Relaxed structures from a DFT study of an N vacancy near the interface of pseudomorphic Al0.25Ga0.75N on GaN(0001)

They can include metastable forms and reference structures, such as a clean host or a free molecule. Learned potentials proposed many of the starting structures, and made any amorphous part.

A periodic cell (Al20Ga140N159, charge +3), relaxed in r2SCAN:
319
Lattice="12.7344 0 0 0 11.0283 0 0 0 25.7721" pbc="T T T"
N 3.182 1.838 0.673
N 6.368 1.838 0.716
N 9.546 1.836 0.67
N 12.732 1.84 0.719
N 1.589 4.593 0.715
N 4.776 4.594 0.719
N 7.956 4.595 0.722
N 11.142 4.594 0.719
N 3.183 7.353 0.716
N 6.366 7.352 0.675
N 9.549 7.354 0.72
N 12.732 7.352 0.671
N 1.592 10.108 0.718
N 4.772 10.108 0.722
N 7.959 10.111 0.716
N 11.139 10.108 0.721
Ga 1.596 0.921 1.356
Ga 4.768 0.923 1.357
Ga 7.963 0.922 1.36
Ga 11.135 0.922 1.356
Ga 0 3.676 1.367
Ga 3.181 3.67 1.355
Ga 6.364 3.676 1.368
Ga 9.55 3.669 1.357
Ga 1.585 6.435 1.353
Ga 4.778 6.436 1.356
Ga 7.952 6.437 1.36
Ga 11.148 6.436 1.357
Ga 0 9.182 1.356
Ga 3.18 9.188 1.368
Ga 6.366 9.183 1.358
Ga 9.549 9.19 1.369
N 1.592 0.92 3.301
N 4.773 0.92 3.302
N 7.959 0.92 3.303
N 11.138 0.92 3.301
N 3.182 3.674 3.301
N 6.366 3.675 3.309
N 9.549 3.673 3.302
N 12.732 3.676 3.308
N 1.588 6.434 3.299
N 4.776 6.434 3.301
N 7.955 6.434 3.304
N 11.142 6.434 3.301
N 3.182 9.19 3.308
N 6.366 9.188 3.302
N 9.548 9.191 3.309
N 12.732 9.188 3.301
Ga 3.182 1.838 3.945
Ga 6.366 1.837 3.945
Ga 9.549 1.838 3.948
Ga 12.733 1.837 3.942
Ga 1.591 4.596 3.941
Ga 4.773 4.595 3.942
Ga 7.958 4.594 3.944
Ga 11.14 4.595 3.942
Ga -0.001 7.352 3.944
Ga 3.182 7.35 3.941
Ga 6.365 7.352 3.946
Ga 9.55 7.351 3.943
Ga 1.589 10.109 3.941
Ga 4.775 10.11 3.943
Ga 7.957 10.11 3.945
Ga 11.142 10.11 3.943
N 3.183 1.837 5.895
N 6.367 1.837 5.897
N 9.549 1.837 5.899
N 12.732 1.837 5.893
N 1.591 4.595 5.891
N 4.775 4.594 5.894
N 7.958 4.594 5.896
N 11.14 4.595 5.894
N -0.001 7.352 5.893
N 3.182 7.351 5.892
N 6.366 7.353 5.896
N 9.55 7.353 5.894
N 1.59 10.109 5.892
N 4.775 10.11 5.895
N 7.957 10.11 5.897
N 11.141 10.11 5.895
Ga 1.59 0.918 6.524
Ga 4.774 0.919 6.527
Ga 7.957 0.919 6.53
Ga 11.141 0.919 6.527
Ga -0.001 3.676 6.524
Ga 3.182 3.676 6.524
Ga 6.365 3.675 6.527
Ga 9.55 3.676 6.528
Ga 1.591 6.433 6.524
Ga 4.773 6.433 6.524
Ga 7.958 6.433 6.524
Ga 11.142 6.433 6.524
Ga -0.001 9.19 6.524
Ga 3.181 9.189 6.523
Ga 6.366 9.191 6.528
Ga 9.549 9.19 6.527
N 1.59 0.918 8.48
N 4.775 0.92 8.487
N 7.957 0.919 8.492
N 11.14 0.92 8.487
N -0.001 3.676 8.482
N 3.181 3.676 8.48
N 6.365 3.674 8.49
N 9.55 3.674 8.488
N 1.59 6.433 8.48
N 4.773 6.433 8.481
N 7.958 6.433 8.482
N 11.142 6.433 8.481
N -0.001 9.19 8.48
N 3.181 9.189 8.482
N 6.367 9.191 8.488
N 9.548 9.191 8.49
Ga 0.001 1.838 9.105
Ga 3.18 1.839 9.102
Ga 6.366 1.836 9.113
Ga 9.55 1.838 9.111
Ga 1.592 4.596 9.106
Ga 4.77 4.596 9.105
Ga 7.959 4.597 9.105
Ga 11.143 4.597 9.105
Ga 6.365 7.349 9.103
Ga 9.55 7.348 9.105
Ga 0 7.352 9.104
Ga 3.181 7.35 9.106
Ga 1.589 10.11 9.105
Ga 4.772 10.108 9.104
Ga 7.957 10.11 9.113
Ga 11.145 10.109 9.104
N 0.001 1.837 11.069
N 3.18 1.84 11.064
N 6.368 1.834 11.091
N 9.549 1.837 11.086
N 1.593 4.597 11.07
N 4.769 4.597 11.07
N 7.96 4.599 11.071
N 11.143 4.598 11.07
N 3.181 7.349 11.07
N 6.365 7.348 11.066
N 9.551 7.346 11.071
N 0 7.352 11.065
N 1.588 10.111 11.07
N 4.773 10.108 11.07
N 7.955 10.112 11.092
N 11.147 10.109 11.07
Ga 1.592 0.918 11.691
Ga 4.761 0.915 11.68
Ga 7.96 0.92 11.695
Ga 11.151 0.916 11.684
Ga 0.002 3.677 11.681
Ga 3.18 3.675 11.692
Ga 6.364 3.688 11.671
Ga 9.553 3.686 11.684
Ga 1.589 6.433 11.693
Ga 4.771 6.434 11.692
Ga 7.957 6.436 11.692
Ga 11.147 6.435 11.691
Ga 0.003 9.186 11.692
Ga 3.177 9.187 11.68
Ga 6.355 9.181 11.681
Ga 9.56 9.183 11.671
N 0.002 3.676 13.641
N 6.363 3.693 13.638
N 3.18 9.189 13.64
N 9.563 9.18 13.638
N 1.621 0.934 13.664
N 4.728 0.93 13.66
N 7.989 0.937 13.742
N 11.125 0.932 13.66
N 3.181 3.64 13.666
N 9.554 3.656 13.661
N 1.56 6.45 13.664
N 4.8 6.451 13.666
N 7.927 6.452 13.668
N 11.177 6.453 13.666
N 6.352 9.143 13.662
N 0 9.155 13.664
Ga 6.313 1.867 14.199
Al 9.597 1.865 14.204
Ga 7.957 10.049 14.199
Ga 0.011 1.842 14.26
Al 3.17 1.841 14.251
Ga 1.591 4.599 14.264
Ga 4.761 4.603 14.263
Ga 7.96 4.602 14.26
Ga 11.155 4.603 14.26
Al 6.36 7.339 14.252
Ga 9.556 7.34 14.263
Al 0.004 7.354 14.253
Ga 3.177 7.352 14.264
Ga 1.59 10.107 14.263
Ga 4.763 10.103 14.259
Ga 11.152 10.106 14.26
N 9.578 1.856 16.15
N 3.183 1.838 16.158
N 0.001 1.875 16.233
N 6.347 1.881 16.233
N 1.561 4.578 16.235
N 4.805 4.574 16.235
N 7.929 4.576 16.238
N 11.176 4.58 16.234
N 6.366 7.348 16.161
N 0.002 7.356 16.157
N 3.181 7.389 16.232
N 9.549 7.389 16.237
N 1.622 10.09 16.232
N 4.743 10.09 16.237
N 7.984 10.07 16.233
N 11.11 10.094 16.237
Ga 7.958 0.919 16.305
Ga 1.596 0.915 16.813
Ga 4.748 0.911 16.808
Ga 11.159 0.913 16.811
Al 0.005 3.679 16.82
Ga 3.177 3.671 16.824
Al 6.366 3.691 16.811
Ga 9.556 3.695 16.811
Ga 1.585 6.436 16.827
Ga 4.768 6.435 16.814
Ga 7.953 6.439 16.825
Ga 11.157 6.443 16.811
Ga 0.005 9.181 16.828
Al 3.175 9.185 16.825
Ga 6.346 9.171 16.809
Al 9.564 9.185 16.811
N 0.001 3.673 18.724
N 6.374 3.688 18.719
N 3.184 9.192 18.724
N 9.562 9.193 18.719
N 1.624 0.92 18.779
N 4.721 0.924 18.784
N 11.127 0.928 18.782
N 3.181 3.63 18.793
N 9.555 3.667 18.783
N 1.556 6.453 18.792
N 4.79 6.452 18.781
N 7.923 6.451 18.797
N 11.189 6.468 18.78
N 6.343 9.134 18.785
N 12.73 9.158 18.793
Al 3.131 1.839 19.404
Ga 0.063 1.85 19.407
Ga 1.588 4.603 19.408
Ga 4.73 4.634 19.411
Ga 7.957 4.604 19.429
Ga 11.199 4.647 19.408
Al 6.337 7.3 19.406
Ga 9.575 7.306 19.412
Al 0.013 7.363 19.405
Ga 3.167 7.364 19.408
Ga 1.595 10.095 19.409
Ga 4.745 10.091 19.429
Ga 11.158 10.1 19.428
Ga 6.021 2.042 19.53
Al 9.928 2.059 19.541
Ga 7.961 9.707 19.531
N 3.185 1.835 21.285
N 9.552 1.841 21.296
N -0.001 7.351 21.289
N 6.365 7.355 21.286
N 6.362 1.879 21.365
N 12.729 1.875 21.354
N 1.558 4.573 21.357
N 4.809 4.573 21.355
N 7.925 4.581 21.367
N 11.172 4.575 21.355
N 3.182 7.388 21.358
N 9.55 7.394 21.356
N 1.623 10.09 21.359
N 4.738 10.088 21.367
N 7.99 10.086 21.365
N 11.111 10.09 21.366
Ga 1.597 0.916 21.99
Ga 4.733 0.9 22.016
Ga 7.967 0.925 21.977
Ga 11.165 0.9 22.016
Al 0.004 3.678 21.985
Ga 3.176 3.668 21.988
Al 6.368 3.71 22.01
Ga 9.547 3.707 22.017
Ga 1.584 6.434 21.984
Ga 4.771 6.439 21.99
Ga 7.949 6.449 21.994
Ga 11.159 6.442 21.991
Ga 0.011 9.173 21.989
Al 3.17 9.181 21.987
Ga 6.329 9.166 22.017
Al 9.581 9.179 22.009
N 1.625 0.94 23.927
N 4.739 0.938 23.937
N 7.992 0.939 23.904
N 11.106 0.938 23.936
N 3.183 3.635 23.926
N 9.549 3.637 23.936
N 6.366 3.676 23.873
N 12.731 3.675 23.863
N 1.555 6.452 23.926
N 4.81 6.452 23.928
N 7.923 6.454 23.929
N 11.175 6.453 23.928
N 6.365 9.15 23.937
N 12.732 9.15 23.929
N 3.182 9.19 23.866
N 9.549 9.191 23.873
Ga 1.586 4.594 24.549
Ga 0.004 1.848 24.557
Al 3.178 1.841 24.562
Ga 6.366 1.843 24.556
Al 9.549 1.838 24.56
Ga 4.772 4.594 24.556
Ga 7.952 4.597 24.563
Ga 11.153 4.594 24.557
Al 6.365 7.347 24.565
Al 0.001 7.351 24.557
Ga 3.179 7.356 24.551
Ga 9.55 7.353 24.558
Ga 1.595 10.106 24.553
Ga 4.762 10.102 24.563
Ga 7.963 10.107 24.556
Ga 11.142 10.102 24.562

A periodic cell (Al20Ga140N159, net moment 1 μB), relaxed in r2SCAN:
319
Lattice="12.7344 0 0 0 11.0283 0 0 0 25.7721" pbc="T T T"
N 3.175 1.835 0.669
N 6.36 1.836 0.713
N 9.546 1.836 0.666
N 12.726 1.836 0.707
N 1.583 4.591 0.711
N 4.771 4.59 0.714
N 7.953 4.59 0.71
N 11.137 4.59 0.706
N 6.361 7.347 0.67
N 12.727 7.349 0.665
N 3.177 7.35 0.713
N 9.545 7.351 0.713
N 1.587 10.105 0.712
N 4.766 10.104 0.717
N 7.954 10.105 0.712
N 11.135 10.108 0.709
Ga 1.589 0.919 1.337
Ga 4.763 0.919 1.339
Ga 7.958 0.919 1.337
Ga 11.131 0.92 1.338
Ga 3.177 3.667 1.339
Ga 6.362 3.673 1.349
Ga 9.546 3.667 1.338
Ga 12.727 3.673 1.346
Ga 1.58 6.433 1.337
Ga 4.774 6.432 1.339
Ga 7.949 6.432 1.338
Ga 11.142 6.432 1.336
Ga 6.361 9.18 1.339
Ga 9.545 9.188 1.348
Ga 12.727 9.182 1.336
Ga 3.176 9.186 1.351
N 1.589 0.919 3.293
N 4.77 0.919 3.294
N 7.958 0.919 3.293
N 11.137 0.919 3.293
N 3.18 3.673 3.294
N 6.364 3.675 3.3
N 9.548 3.673 3.293
N 12.731 3.675 3.298
N 1.586 6.433 3.293
N 4.773 6.433 3.295
N 7.954 6.432 3.293
N 11.141 6.432 3.292
N 3.179 9.188 3.302
N 6.364 9.186 3.294
N 9.548 9.189 3.299
N 12.73 9.187 3.292
Ga 3.18 1.837 3.935
Ga 6.364 1.836 3.931
Ga 9.548 1.837 3.934
Ga 12.731 1.836 3.931
Ga 1.589 4.594 3.931
Ga 4.772 4.594 3.932
Ga 7.957 4.594 3.932
Ga 11.139 4.595 3.931
Ga 3.18 7.35 3.933
Ga 6.364 7.351 3.935
Ga 9.548 7.35 3.93
Ga 12.731 7.351 3.934
Ga 1.587 10.109 3.931
Ga 4.773 10.108 3.932
Ga 7.955 10.108 3.931
Ga 11.14 10.108 3.931
N 0 1.839 5.886
N 3.184 1.839 5.888
N 6.367 1.838 5.886
N 9.551 1.839 5.888
N 1.592 4.596 5.886
N 4.775 4.596 5.887
N 7.959 4.596 5.886
N 11.142 4.596 5.886
N 0 7.353 5.887
N 3.184 7.352 5.888
N 6.367 7.353 5.889
N 9.55 7.353 5.885
N 1.591 10.11 5.886
N 4.775 10.11 5.887
N 7.958 10.11 5.886
N 11.143 10.11 5.886
Ga 1.592 0.92 6.524
Ga 4.776 0.919 6.524
Ga 7.959 0.92 6.523
Ga 11.143 0.92 6.523
Ga 0.001 3.678 6.523
Ga 3.184 3.677 6.524
Ga 6.367 3.677 6.523
Ga 9.551 3.678 6.523
Ga 1.592 6.434 6.524
Ga 4.775 6.434 6.525
Ga 7.959 6.435 6.524
Ga 11.142 6.435 6.523
Ga 0 9.191 6.523
Ga 3.184 9.191 6.525
Ga 6.367 9.191 6.524
Ga 9.55 9.191 6.523
N 1.596 0.921 8.478
N 4.779 0.921 8.478
N 7.962 0.922 8.477
N 11.147 0.921 8.477
N 0.004 3.68 8.479
N 3.187 3.679 8.479
N 6.37 3.679 8.479
N 9.553 3.681 8.477
N 1.595 6.436 8.479
N 4.778 6.435 8.48
N 7.961 6.437 8.479
N 11.145 6.438 8.477
N 0.003 9.193 8.477
N 3.187 9.193 8.482
N 6.369 9.193 8.479
N 9.553 9.193 8.479
Ga 0.005 1.84 9.113
Ga 3.188 1.841 9.115
Ga 6.37 1.84 9.115
Ga 9.555 1.841 9.111
Ga 1.597 4.598 9.117
Ga 4.778 4.598 9.118
Ga 7.962 4.6 9.115
Ga 11.146 4.601 9.113
Ga 0.003 7.355 9.114
Ga 3.187 7.353 9.118
Ga 6.37 7.356 9.117
Ga 9.553 7.355 9.117
Ga 1.594 10.112 9.116
Ga 4.78 10.113 9.119
Ga 7.961 10.112 9.115
Ga 11.146 10.111 9.114
N 0.011 1.841 11.067
N 3.193 1.842 11.068
N 6.374 1.84 11.07
N 9.559 1.845 11.063
N 1.602 4.601 11.072
N 4.781 4.6 11.074
N 7.964 4.603 11.07
N 11.149 4.605 11.068
N 0.006 7.357 11.067
N 3.19 7.353 11.074
N 6.372 7.358 11.071
N 9.555 7.356 11.073
N 1.595 10.114 11.072
N 4.784 10.115 11.075
N 7.962 10.115 11.07
N 11.149 10.112 11.069
Ga 1.602 0.924 11.71
Ga 4.784 0.924 11.715
Ga 7.967 0.925 11.705
Ga 11.152 0.922 11.7
Ga 0.007 3.682 11.697
Ga 3.192 3.679 11.713
Ga 6.374 3.678 11.704
Ga 9.557 3.686 11.7
Ga 1.596 6.438 11.712
Ga 4.783 6.437 11.715
Ga 7.962 6.44 11.714
Ga 11.148 6.442 11.712
Ga 0.005 9.193 11.711
Ga 3.189 9.194 11.701
Ga 6.374 9.195 11.717
Ga 9.553 9.197 11.704
N 0.009 3.684 13.644
N 3.19 9.192 13.648
N 1.637 0.942 13.669
N 4.761 0.942 13.676
N 8.007 0.948 13.661
N 11.132 0.939 13.654
N 3.195 3.645 13.674
N 6.378 3.675 13.653
N 9.56 3.66 13.655
N 1.567 6.456 13.672
N 4.815 6.452 13.676
N 7.934 6.459 13.675
N 11.177 6.465 13.672
N 0.006 9.161 13.67
N 6.378 9.165 13.678
N 9.55 9.203 13.653
Al 9.574 1.854 14.237
Ga 0.013 1.845 14.28
Al 3.198 1.842 14.276
Ga 6.391 1.835 14.301
Ga 1.602 4.6 14.287
Ga 4.79 4.594 14.297
Ga 7.965 4.601 14.287
Ga 11.152 4.608 14.281
Al 0.006 7.36 14.275
Ga 3.191 7.354 14.29
Al 6.374 7.36 14.279
Ga 9.553 7.367 14.295
Ga 1.599 10.114 14.287
Ga 4.781 10.113 14.29
Ga 7.965 10.134 14.304
Ga 11.146 10.116 14.286
N 9.621 1.883 16.107
N 3.202 1.839 16.168
N 0.025 1.884 16.237
N 1.574 4.581 16.243
N 7.934 4.581 16.246
N 11.19 4.603 16.239
N 0.006 7.362 16.169
N 3.191 7.384 16.246
N 6.371 7.36 16.172
N 1.625 10.094 16.244
N 4.742 10.089 16.244
N 11.11 10.099 16.244
N 6.401 1.858 16.262
N 4.827 4.568 16.257
N 9.547 7.412 16.256
N 7.987 10.134 16.266
Ga 1.614 0.926 16.845
Ga 4.787 0.918 16.848
Ga 11.159 0.934 16.822
Al 0.01 3.686 16.837
Ga 3.195 3.667 16.849
Ga 9.57 3.689 16.824
Ga 1.588 6.44 16.848
Ga 11.149 6.458 16.847
Al 3.183 9.187 16.845
Ga 12.733 9.192 16.847
Ga 8.064 0.986 16.925
Al 6.387 3.652 16.862
Ga 4.79 6.431 16.852
Ga 7.953 6.442 16.85
Ga 6.369 9.195 16.85
Al 9.534 9.222 16.861
N 12.731 3.685 18.731
N 3.162 9.171 18.736
N 1.62 0.934 18.804
N 4.714 0.914 18.801
N 11.123 0.939 18.784
N 3.182 3.627 18.806
N 6.392 3.586 18.759
N 9.56 3.661 18.785
N 1.547 6.45 18.805
N 4.807 6.417 18.81
N 7.914 6.441 18.808
N 11.155 6.481 18.806
N 6.328 9.125 18.802
N 12.712 9.157 18.805
N 9.48 9.253 18.759
Al 9.59 1.868 19.334
Ga 6.394 1.696 19.444
Al 3.176 1.831 19.411
Ga 0.007 1.852 19.405
Ga 4.795 4.546 19.414
Ga 1.588 4.591 19.409
Ga 7.946 4.576 19.409
Ga 11.152 4.616 19.405
Ga 3.18 7.34 19.41
Al 6.355 7.334 19.413
Ga 9.518 7.388 19.412
Al 12.725 7.359 19.409
Ga 1.582 10.101 19.409
Ga 4.742 10.087 19.411
Ga 11.11 10.11 19.408
Ga 7.844 10.191 19.45
N 9.515 1.82 21.23
N 3.171 1.83 21.3
N 6.355 7.342 21.302
N 12.724 7.348 21.298
N 6.348 1.868 21.404
N 12.719 1.873 21.362
N 1.551 4.57 21.366
N 4.8 4.565 21.37
N 7.916 4.57 21.366
N 11.165 4.571 21.362
N 3.174 7.381 21.368
N 9.539 7.387 21.368
N 1.612 10.085 21.367
N 4.726 10.08 21.372
N 7.974 10.074 21.409
N 11.096 10.086 21.364
Ga 1.584 0.917 21.972
Ga 4.749 0.909 21.984
Ga 7.946 0.91 21.98
Ga 11.116 0.918 21.952
Ga 3.175 3.661 21.974
Al 6.357 3.671 21.977
Ga 9.537 3.657 21.952
Al 12.725 3.673 21.97
Ga 1.575 6.431 21.972
Ga 4.771 6.426 21.973
Ga 7.943 6.431 21.973
Ga 11.137 6.433 21.969
Al 3.169 9.181 21.974
Ga 6.345 9.169 21.986
Al 9.541 9.182 21.977
Ga 12.722 9.179 21.971
N 1.615 0.934 23.928
N 4.728 0.931 23.938
N 7.989 0.936 23.934
N 11.092 0.938 23.912
N 3.174 3.63 23.93
N 9.543 3.625 23.912
N 6.359 3.673 23.869
N 12.726 3.672 23.861
N 1.547 6.448 23.928
N 4.801 6.447 23.93
N 7.916 6.447 23.929
N 11.168 6.448 23.926
N 6.354 9.142 23.939
N 12.723 9.146 23.927
N 3.172 9.184 23.867
N 9.544 9.184 23.87
Al 3.172 1.833 24.544
Ga 6.358 1.838 24.532
Al 9.542 1.834 24.542
Ga 12.722 1.838 24.526
Ga 1.579 4.588 24.531
Ga 4.77 4.588 24.534
Ga 7.949 4.586 24.529
Ga 11.137 4.587 24.525
Al 6.358 7.344 24.544
Al 12.725 7.348 24.539
Ga 3.174 7.351 24.533
Ga 9.543 7.351 24.533
Ga 1.585 10.102 24.532
Ga 4.759 10.1 24.539
Ga 7.954 10.101 24.531
Ga 11.129 10.105 24.529

A periodic cell (Al20Ga140N159, charge -2, net moment 1 μB), relaxed in r2SCAN:
319
Lattice="12.7344 0 0 0 11.0283 0 0 0 25.7721" pbc="T T T"
N 3.168 1.833 0.668
N 6.355 1.833 0.708
N 9.542 1.834 0.66
N 12.72 1.834 0.7
N 1.578 4.589 0.708
N 4.764 4.588 0.714
N 7.951 4.586 0.705
N 11.132 4.587 0.698
N 3.172 7.348 0.711
N 6.356 7.341 0.669
N 9.54 7.347 0.71
N 12.723 7.347 0.66
N 1.581 10.102 0.709
N 4.759 10.1 0.72
N 7.949 10.101 0.707
N 11.131 10.107 0.704
Ga 1.582 0.917 1.333
Ga 4.759 0.917 1.334
Ga 7.953 0.916 1.329
Ga 11.126 0.918 1.333
Ga 3.171 3.665 1.337
Ga 6.359 3.669 1.343
Ga 9.542 3.664 1.333
Ga 12.721 3.67 1.34
Ga 1.575 6.431 1.334
Ga 4.769 6.429 1.338
Ga 7.945 6.427 1.334
Ga 11.137 6.428 1.33
Ga 6.357 9.177 1.334
Ga 9.54 9.186 1.341
Ga 12.722 9.18 1.332
Ga 3.17 9.184 1.351
N 1.587 0.918 3.289
N 4.768 0.918 3.291
N 7.956 0.918 3.287
N 11.136 0.918 3.289
N 3.178 3.672 3.292
N 6.363 3.674 3.296
N 9.546 3.672 3.288
N 12.729 3.674 3.293
N 1.585 6.432 3.29
N 4.771 6.432 3.293
N 7.952 6.431 3.29
N 11.14 6.431 3.287
N 3.177 9.187 3.301
N 6.362 9.185 3.291
N 9.546 9.188 3.294
N 12.729 9.186 3.288
Ga 3.179 1.836 3.933
Ga 6.363 1.835 3.927
Ga 9.546 1.836 3.931
Ga 12.729 1.836 3.928
Ga 1.587 4.594 3.929
Ga 4.77 4.593 3.93
Ga 7.955 4.593 3.929
Ga 11.138 4.594 3.928
Ga 3.178 7.349 3.932
Ga 9.547 7.349 3.926
Ga 6.363 7.35 3.934
Ga 12.729 7.35 3.932
Ga 1.585 10.108 3.93
Ga 4.772 10.108 3.929
Ga 7.954 10.108 3.927
Ga 11.138 10.108 3.928
N 0.001 1.84 5.883
N 3.185 1.84 5.886
N 6.367 1.839 5.883
N 9.551 1.84 5.884
N 1.593 4.598 5.884
N 4.775 4.597 5.885
N 7.959 4.598 5.884
N 11.143 4.598 5.883
N 0.001 7.354 5.885
N 3.184 7.353 5.887
N 6.367 7.354 5.887
N 9.551 7.354 5.881
N 1.592 10.111 5.885
N 4.776 10.111 5.885
N 7.958 10.111 5.882
N 11.143 10.111 5.883
Ga 1.594 0.921 6.524
Ga 4.777 0.92 6.524
Ga 7.959 0.921 6.522
Ga 11.144 0.921 6.522
Ga 0.002 3.679 6.522
Ga 3.185 3.678 6.525
Ga 6.368 3.678 6.523
Ga 9.552 3.679 6.522
Ga 1.593 6.435 6.526
Ga 4.776 6.435 6.527
Ga 7.96 6.436 6.524
Ga 11.143 6.437 6.522
Ga 0.001 9.193 6.523
Ga 3.185 9.192 6.526
Ga 6.368 9.193 6.525
Ga 9.551 9.192 6.521
N 1.602 0.923 8.477
N 4.784 0.923 8.478
N 7.966 0.924 8.475
N 11.152 0.924 8.475
N 0.009 3.683 8.477
N 3.192 3.681 8.479
N 6.373 3.681 8.478
N 9.558 3.685 8.476
N 1.599 6.438 8.48
N 4.783 6.438 8.482
N 7.965 6.441 8.477
N 11.149 6.442 8.476
N 0.008 9.195 8.476
N 3.192 9.195 8.483
N 6.373 9.196 8.478
N 9.556 9.195 8.476
Ga 0.011 1.844 9.112
Ga 3.194 1.843 9.119
Ga 6.375 1.843 9.117
Ga 9.559 1.845 9.11
Ga 1.603 4.601 9.12
Ga 4.783 4.601 9.123
Ga 7.964 4.604 9.115
Ga 11.151 4.605 9.112
Ga 0.007 7.358 9.117
Ga 3.192 7.356 9.123
Ga 6.374 7.359 9.122
Ga 9.556 7.358 9.12
Ga 1.599 10.115 9.119
Ga 4.785 10.116 9.123
Ga 7.965 10.115 9.117
Ga 11.15 10.112 9.113
N 0.021 1.847 11.063
N 3.202 1.847 11.071
N 6.38 1.845 11.069
N 9.567 1.851 11.059
N 1.61 4.605 11.075
N 4.788 4.604 11.078
N 7.966 4.611 11.066
N 11.158 4.614 11.064
N 0.012 7.362 11.069
N 3.197 7.356 11.078
N 6.377 7.364 11.075
N 9.559 7.362 11.075
N 1.602 10.118 11.074
N 4.79 10.12 11.079
N 7.967 10.12 11.069
N 11.154 10.112 11.065
Ga 1.611 0.929 11.714
Ga 4.794 0.929 11.725
Ga 7.974 0.93 11.708
Ga 11.164 0.924 11.691
Ga 0.013 3.687 11.698
Ga 3.2 3.683 11.72
Ga 6.381 3.68 11.711
Ga 9.563 3.696 11.692
Ga 1.602 6.443 11.718
Ga 4.791 6.44 11.723
Ga 7.968 6.445 11.721
Ga 11.153 6.45 11.717
Ga 0.01 9.198 11.715
Ga 3.197 9.198 11.708
Ga 6.382 9.201 11.727
Ga 9.557 9.204 11.711
N 11.153 0.939 13.635
N 0.017 3.691 13.643
N 9.569 3.681 13.636
N 1.651 0.947 13.67
N 4.776 0.947 13.681
N 8.023 0.957 13.653
N 3.206 3.65 13.679
N 6.389 3.675 13.656
N 1.573 6.461 13.677
N 4.824 6.455 13.683
N 7.941 6.466 13.68
N 11.183 6.477 13.675
N 0.013 9.167 13.673
N 3.198 9.196 13.654
N 6.389 9.173 13.685
N 9.554 9.213 13.656
Al 9.598 1.869 14.211
Al 3.213 1.845 14.283
Ga 6.414 1.835 14.328
Ga 0.023 1.851 14.282
Ga 1.611 4.603 14.292
Ga 4.805 4.594 14.31
Ga 7.973 4.605 14.294
Ga 11.159 4.617 14.284
Al 0.013 7.367 14.281
Ga 3.2 7.357 14.298
Al 6.383 7.369 14.289
Ga 9.557 7.38 14.308
Ga 1.607 10.119 14.293
Ga 4.791 10.118 14.301
Ga 11.15 10.123 14.29
Ga 7.974 10.154 14.331
N 9.695 1.928 16.042
N 3.217 1.841 16.17
N 0.05 1.893 16.233
N 1.587 4.587 16.247
N 7.941 4.584 16.25
N 11.209 4.627 16.236
N 0.013 7.373 16.172
N 6.376 7.364 16.176
N 1.631 10.098 16.248
N 4.745 10.09 16.249
N 11.11 10.107 16.247
N 6.429 1.85 16.273
N 4.843 4.563 16.268
N 3.198 7.384 16.253
N 9.548 7.428 16.268
N 7.99 10.161 16.279
Ga 1.628 0.932 16.85
Ga 11.17 0.952 16.814
Al 0.018 3.694 16.837
Ga 9.589 3.695 16.816
Ga 4.811 0.922 16.86
Al 6.405 3.63 16.884
Ga 3.206 3.666 16.855
Ga 1.592 6.445 16.852
Ga 4.801 6.428 16.861
Ga 7.956 6.444 16.858
Ga 11.15 6.475 16.854
Al 3.188 9.188 16.85
Ga 6.383 9.207 16.863
Al 9.519 9.248 16.884
Ga 12.731 9.202 16.852
Ga 8.168 1.051 17.023
N 0 3.692 18.73
N 3.143 9.159 18.74
N 1.613 0.934 18.807
N 4.674 0.899 18.802
N 11.145 0.946 18.775
N 6.4 3.535 18.78
N 3.178 3.622 18.812
N 9.579 3.685 18.777
N 1.54 6.45 18.809
N 4.8 6.39 18.818
N 7.907 6.432 18.814
N 11.148 6.499 18.811
N 6.291 9.087 18.804
N 12.698 9.162 18.808
N 9.436 9.282 18.779
Al 9.538 1.844 19.222
Al 3.168 1.824 19.413
Ga -0.001 1.856 19.401
Ga 4.81 4.512 19.415
Ga 1.588 4.59 19.407
Ga 7.946 4.554 19.402
Ga 11.149 4.626 19.4
Ga 3.179 7.329 19.41
Al 6.345 7.318 19.415
Ga 9.498 7.412 19.41
Al 12.717 7.366 19.409
Ga 1.57 10.102 19.406
Ga 4.727 10.076 19.408
Ga 11.084 10.122 19.4
Ga 6.414 1.56 19.483
Ga 7.736 10.266 19.488
N 9.489 1.807 21.179
N 3.156 1.825 21.305
N 6.345 7.33 21.307
N 12.717 7.346 21.299
N 6.322 1.867 21.449
N 12.708 1.873 21.361
N 1.545 4.567 21.368
N 4.791 4.558 21.376
N 7.907 4.562 21.365
N 11.16 4.567 21.36
N 3.166 7.376 21.37
N 9.532 7.38 21.371
N 1.602 10.081 21.368
N 4.713 10.072 21.378
N 11.084 10.082 21.363
N 7.961 10.049 21.454
Ga 11.088 0.922 21.923
Ga 9.527 3.634 21.923
Ga 1.569 0.914 21.968
Ga 4.735 0.903 21.991
Ga 7.931 0.901 21.97
Ga 3.168 3.654 21.972
Al 6.348 3.663 21.977
Al 12.717 3.67 21.963
Ga 1.566 6.428 21.968
Ga 4.762 6.417 21.97
Ga 7.937 6.422 21.967
Ga 11.127 6.428 21.962
Al 3.159 9.177 21.972
Ga 6.333 9.157 21.993
Al 9.529 9.175 21.977
Ga 12.708 9.181 21.965
N 1.605 0.931 23.927
N 4.714 0.923 23.949
N 7.983 0.933 23.936
N 11.081 0.937 23.897
N 3.167 3.626 23.931
N 9.537 3.617 23.897
N 6.352 3.675 23.875
N 12.72 3.669 23.857
N 1.54 6.445 23.927
N 4.792 6.442 23.931
N 7.91 6.444 23.928
N 11.162 6.443 23.922
N 6.34 9.134 23.95
N 12.716 9.143 23.924
N 3.162 9.179 23.867
N 9.543 9.176 23.874
Al 3.162 1.829 24.543
Ga 6.351 1.834 24.521
Al 9.534 1.83 24.533
Ga 12.709 1.834 24.515
Ga 1.572 4.584 24.527
Ga 4.764 4.584 24.533
Ga 7.947 4.581 24.52
Ga 11.127 4.58 24.513
Ga 3.167 7.346 24.53
Al 6.351 7.337 24.543
Ga 9.537 7.346 24.529
Al 12.717 7.345 24.533
Ga 1.576 10.098 24.528
Ga 4.749 10.093 24.541
Ga 7.948 10.096 24.52
Ga 11.122 10.106 24.52
